Relaxed structures: F-43m GaAs(110) on P21/m In6S7(100)

3 cells of GaAs(110) on 1 of In6S7(100), with [1-10] along [010]; the film is strained by +1.6% and −2.7% in the plane and +0.0% along its normal. The learned potential PET-MAD placed the film on the substrate, for up to three pairs of terminations. DFT then relaxed up to 6 Å on each side of the interface, with the rest of the substrate held and the rest of the film rigid, and the same atoms of each slab alone.

The strained slab of F-43m GaAs(110) alone (36 As and 36 Ga atoms), relaxed in r2SCAN+rVV10:
72
Lattice="3.8858 0 0 0 17.2124 0 0 0 35.84" pbc="T T F"
As 0.278 3.795 6.695
As 0.276 9.534 6.698
As 0.278 15.271 6.698
Ga 2.221 5.019 7.381
Ga 2.22 10.756 7.381
Ga 2.222 16.495 7.382
Ga 0.285 2.576 8.844
Ga 0.283 8.312 8.845
Ga 0.284 14.05 8.845
As 2.227 1.116 8.952
As 2.225 6.851 8.951
As 2.226 12.588 8.952
As 0.285 3.949 10.911
Ga 2.229 5.414 10.946
As 0.283 9.687 10.912
Ga 2.227 11.152 10.946
As 0.284 15.424 10.912
Ga 2.227 16.89 10.945
As 2.228 1.104 12.925
Ga 0.284 2.558 12.925
As 2.228 6.841 12.925
Ga 0.284 8.296 12.925
As 2.228 12.579 12.925
Ga 0.284 14.033 12.925
As 0.285 3.972 14.922
Ga 2.227 5.427 14.922
As 0.285 9.71 14.922
Ga 2.227 11.165 14.922
As 0.285 15.447 14.922
Ga 2.227 16.902 14.922
As 2.228 1.104 16.92
Ga 0.284 2.558 16.92
As 2.228 6.841 16.92
Ga 0.284 8.296 16.92
As 2.228 12.579 16.92
Ga 0.284 14.033 16.92
As 0.285 3.972 18.918
Ga 2.227 5.427 18.918
As 0.285 9.71 18.918
Ga 2.227 11.165 18.918
As 0.285 15.447 18.918
Ga 2.227 16.902 18.918
As 2.228 1.104 20.916
Ga 0.284 2.558 20.916
As 2.228 6.841 20.916
Ga 0.284 8.296 20.916
As 2.228 12.579 20.916
Ga 0.284 14.033 20.916
As 0.285 3.972 22.913
Ga 2.227 5.427 22.913
As 0.285 9.71 22.913
Ga 2.227 11.165 22.913
As 0.285 15.447 22.913
Ga 2.227 16.902 22.913
As 2.23 1.077 24.927
Ga 0.287 2.542 24.892
As 2.23 6.814 24.927
Ga 0.287 8.279 24.892
As 2.23 12.551 24.927
Ga 0.287 14.017 24.892
As 0.29 3.983 26.885
As 0.29 9.721 26.885
As 0.29 15.458 26.885
Ga 2.233 5.443 26.996
Ga 2.233 11.18 26.996
Ga 2.233 16.918 26.996
Ga 0.283 2.152 28.456
Ga 0.283 7.889 28.456
Ga 0.283 13.627 28.456
As 2.227 0.93 29.145
As 2.227 6.667 29.145
As 2.227 12.405 29.145

The interface (36 As, 36 Ga, 36 In and 42 S atoms), relaxed in r2SCAN+rVV10:
150
Lattice="3.8858 0 0 0 17.2124 0 0 0 64" pbc="T T F"
In 1.604 8.182 6.842
S 2.642 5.654 7.081
S 2.95 14.439 7.525
In 0.734 5.016 8.569
In 2.924 12.444 8.774
S 2.963 9.79 8.901
S 1.01 0.207 9.279
In 2.95 15.823 9.624
S 3.119 3.475 9.897
S 0.984 12.449 10.339
S 1.001 6.647 10.444
In 1.03 9.939 10.636
In 0.937 1.861 11.212
In 2.936 5.43 11.73
In 2.915 14.412 12.079
S 2.914 0.894 12.536
S 0.971 4.009 13.003
S 2.914 11.964 12.966
In 0.971 8.779 13.126
S 2.914 7.221 13.655
S 0.971 14.934 13.687
In 2.914 2.609 14.413
In 0.971 12.507 14.665
S 0.971 9.977 15.452
S 0.971 1.334 15.632
In 2.914 16.22 15.682
In 0.971 6.644 16.235
S 2.914 4.317 16.285
S 2.914 12.887 16.465
In 2.914 10.357 17.252
In 0.971 3.042 17.504
S 2.914 7.931 18.23
S 0.971 15.643 18.262
In 2.914 14.085 18.791
S 2.914 1.643 18.914
S 0.971 10.9 18.951
S 0.971 4.757 19.381
In 0.971 8.52 19.828
In 0.971 0.131 20.221
In 2.914 3.636 20.629
In 2.914 12.46 21.022
S 2.914 16.223 21.469
S 0.971 2.125 21.936
S 2.914 10.08 21.9
In 0.971 6.895 22.059
S 2.914 5.337 22.588
S 0.971 13.05 22.62
In 2.914 0.725 23.346
In 0.971 10.623 23.598
S 0.971 8.093 24.385
In 2.914 14.336 24.616
S 0.971 16.663 24.565
S 2.914 2.433 25.218
In 0.971 4.76 25.168
S 2.914 11.003 25.398
In 2.914 8.473 26.185
In 0.971 1.159 26.437
S 2.914 6.047 27.163
S 0.971 13.759 27.195
In 2.914 12.201 27.724
S 2.914 16.972 27.847
S 0.971 9.016 27.884
S 0.92 2.94 28.201
In 0.977 6.54 28.802
In 1.057 15.423 29.198
In 2.856 1.852 29.432
In 2.992 10.527 29.854
S 3.008 14.421 30.505
S 1.035 0.264 30.841
S 2.943 8.263 30.875
In 0.855 4.896 31.105
S 2.812 3.299 31.453
S 1.046 11.191 31.467
In 2.973 16.463 32.311
In 1.051 8.364 32.572
In 3.08 12.471 32.994
S 3.772 6.143 33.084
S 1.166 14.269 33.241
As 1.524 3.253 34.709
Ga 3.492 4.674 34.971
As 1.276 9.344 34.983
Ga 3.21 10.8 35.011
Ga 3.138 16.622 35.014
As 1.194 15.15 35.312
Ga 1.398 2.264 36.889
As 3.294 6.305 36.855
Ga 1.337 7.743 36.896
As 3.323 0.785 36.998
As 3.231 12.102 37.058
Ga 1.286 13.519 37.131
Ga 3.283 5 38.943
As 1.34 9.199 38.913
Ga 3.295 16.505 38.932
As 1.341 3.547 38.973
Ga 3.279 10.643 39.011
As 1.346 15.046 39.004
As 3.286 0.657 40.958
Ga 1.343 2.112 40.958
As 3.286 6.394 40.958
Ga 1.343 7.849 40.958
As 3.286 12.132 40.958
Ga 1.343 13.587 40.958
As 1.343 3.526 42.956
Ga 3.286 4.981 42.956
As 1.343 9.263 42.956
Ga 3.286 10.718 42.956
As 1.343 15.001 42.956
Ga 3.286 16.455 42.956
As 3.286 0.657 44.953
Ga 1.343 2.112 44.953
As 3.286 6.394 44.953
Ga 1.343 7.849 44.953
As 3.286 12.132 44.953
Ga 1.343 13.587 44.953
As 1.343 3.526 46.951
Ga 3.286 4.981 46.951
As 1.343 9.263 46.951
Ga 3.286 10.718 46.951
As 1.343 15.001 46.951
Ga 3.286 16.455 46.951
As 3.286 0.657 48.949
Ga 1.343 2.112 48.949
As 3.286 6.394 48.949
Ga 1.343 7.849 48.949
As 3.286 12.132 48.949
Ga 1.343 13.587 48.949
As 1.343 3.526 50.947
Ga 3.286 4.981 50.947
As 1.343 9.263 50.947
Ga 3.286 10.718 50.947
As 1.343 15.001 50.947
Ga 3.286 16.455 50.947
Ga 1.346 2.095 52.925
Ga 1.346 7.833 52.925
Ga 1.346 13.57 52.925
As 3.288 0.63 52.961
As 3.288 6.367 52.961
As 3.288 12.105 52.961
As 1.348 3.536 54.918
As 1.348 9.274 54.918
As 1.348 15.011 54.918
Ga 3.292 4.996 55.03
Ga 3.292 10.734 55.03
Ga 3.292 16.471 55.03
Ga 1.342 1.705 56.489
Ga 1.342 7.442 56.489
Ga 1.342 13.18 56.489
As 3.285 0.483 57.178
As 3.285 6.221 57.178
As 3.285 11.958 57.178

The interface (36 As, 36 Ga, 36 In and 42 S atoms), relaxed in r2SCAN+rVV10:
150
Lattice="3.8858 0 0 0 17.2124 0 0 0 64.8" pbc="T T F"
S 0.864 11.903 6.779
S 2.322 5.773 7.038
In 0.778 9.01 7.088
In 0.373 5.335 8.43
In 2.818 12.104 8.36
S 1.019 0.325 9.348
S 2.854 9.769 9.448
S 3.065 3.527 9.97
S 0.969 12.912 10.147
S 0.85 6.712 10.508
In 2.962 16.423 10.452
In 0.907 10.511 11.003
In 0.986 2.16 11.218
In 2.806 5.522 11.681
In 2.893 14.264 12.087
S 2.914 0.894 12.563
S 0.971 4.009 13.031
S 2.914 11.964 12.994
In 0.971 8.779 13.153
S 2.914 7.221 13.683
S 0.971 14.934 13.715
In 2.914 2.609 14.441
In 0.971 12.507 14.693
S 0.971 9.977 15.479
S 0.971 1.334 15.66
In 2.914 16.22 15.71
S 2.914 4.317 16.312
In 0.971 6.644 16.262
S 2.914 12.887 16.493
In 2.914 10.357 17.279
In 0.971 3.042 17.531
S 2.914 7.931 18.257
S 0.971 15.643 18.289
In 2.914 14.085 18.819
S 2.914 1.643 18.941
S 0.971 10.9 18.978
S 0.971 4.757 19.409
In 0.971 8.52 19.855
In 0.971 0.131 20.249
In 2.914 3.636 20.657
In 2.914 12.46 21.05
S 2.914 16.223 21.496
S 2.914 10.08 21.927
S 0.971 2.125 21.964
In 0.971 6.895 22.086
S 2.914 5.337 22.616
S 0.971 13.05 22.648
In 2.914 0.725 23.374
In 0.971 10.623 23.626
S 0.971 8.093 24.412
In 2.914 14.336 24.643
S 0.971 16.663 24.593
S 2.914 2.433 25.245
In 0.971 4.76 25.195
S 2.914 11.003 25.426
In 2.914 8.473 26.212
In 0.971 1.159 26.465
S 2.914 6.047 27.19
S 0.971 13.759 27.222
In 2.914 12.201 27.752
S 0.971 9.016 27.911
S 2.914 16.972 27.874
S 0.97 2.866 28.429
In 0.971 6.623 28.782
In 0.977 15.378 29.338
In 2.913 1.571 29.708
In 2.908 10.468 29.914
S 2.92 14.219 30.424
In 0.968 4.515 30.541
S 2.908 8.003 30.61
S 0.971 0.27 30.9
S 2.911 3.422 31.654
S 0.963 10.811 31.725
In 0.96 8.345 32.389
In 2.913 16.206 32.68
S 2.899 7.64 33.901
In 0.947 11.92 34.019
S 2.89 13.425 33.985
As 0.947 4.623 35.526
As 0.95 16.14 35.634
Ga 2.893 8.779 35.913
As 0.95 10.222 35.961
Ga 2.893 14.752 36.034
Ga 2.89 3.404 36.234
Ga 0.949 0.143 37.733
Ga 0.949 5.813 37.701
As 2.891 1.607 37.842
As 2.892 7.297 37.827
Ga 0.949 11.702 37.934
As 2.892 13.132 37.867
Ga 2.891 3.037 39.835
As 0.948 4.503 39.802
Ga 2.891 8.739 39.814
As 0.948 10.199 39.843
As 0.948 15.999 39.806
Ga 2.891 14.55 39.86
Ga 0.948 0.164 41.823
As 2.891 1.619 41.823
Ga 0.948 5.901 41.823
As 2.891 7.356 41.823
Ga 0.948 11.639 41.823
As 2.891 13.094 41.823
Ga 2.891 3.033 43.821
As 0.948 4.488 43.821
Ga 2.891 8.77 43.821
As 0.948 10.225 43.821
Ga 2.891 14.508 43.821
As 0.948 15.963 43.821
Ga 0.948 0.164 45.819
As 2.891 1.619 45.819
Ga 0.948 5.901 45.819
As 2.891 7.356 45.819
Ga 0.948 11.639 45.819
As 2.891 13.094 45.819
Ga 2.891 3.033 47.817
As 0.948 4.488 47.817
Ga 2.891 8.77 47.817
As 0.948 10.225 47.817
Ga 2.891 14.508 47.817
As 0.948 15.963 47.817
Ga 0.948 0.164 49.814
As 2.891 1.619 49.814
Ga 0.948 5.901 49.814
As 2.891 7.356 49.814
Ga 0.948 11.639 49.814
As 2.891 13.094 49.814
Ga 2.891 3.033 51.812
As 0.948 4.488 51.812
Ga 2.891 8.77 51.812
As 0.948 10.225 51.812
Ga 2.891 14.508 51.812
As 0.948 15.963 51.812
Ga 0.951 0.181 53.79
As 2.893 1.646 53.826
Ga 0.951 5.918 53.79
As 2.893 7.383 53.826
Ga 0.951 11.655 53.79
As 2.893 13.121 53.826
As 0.953 4.477 55.784
As 0.953 10.214 55.784
As 0.953 15.952 55.784
Ga 2.897 3.017 55.895
Ga 2.897 8.754 55.895
Ga 2.897 14.492 55.895
Ga 0.947 0.571 57.354
Ga 0.947 6.308 57.354
Ga 0.947 12.046 57.354
As 2.89 1.792 58.043
As 2.89 7.53 58.043
As 2.89 13.268 58.043
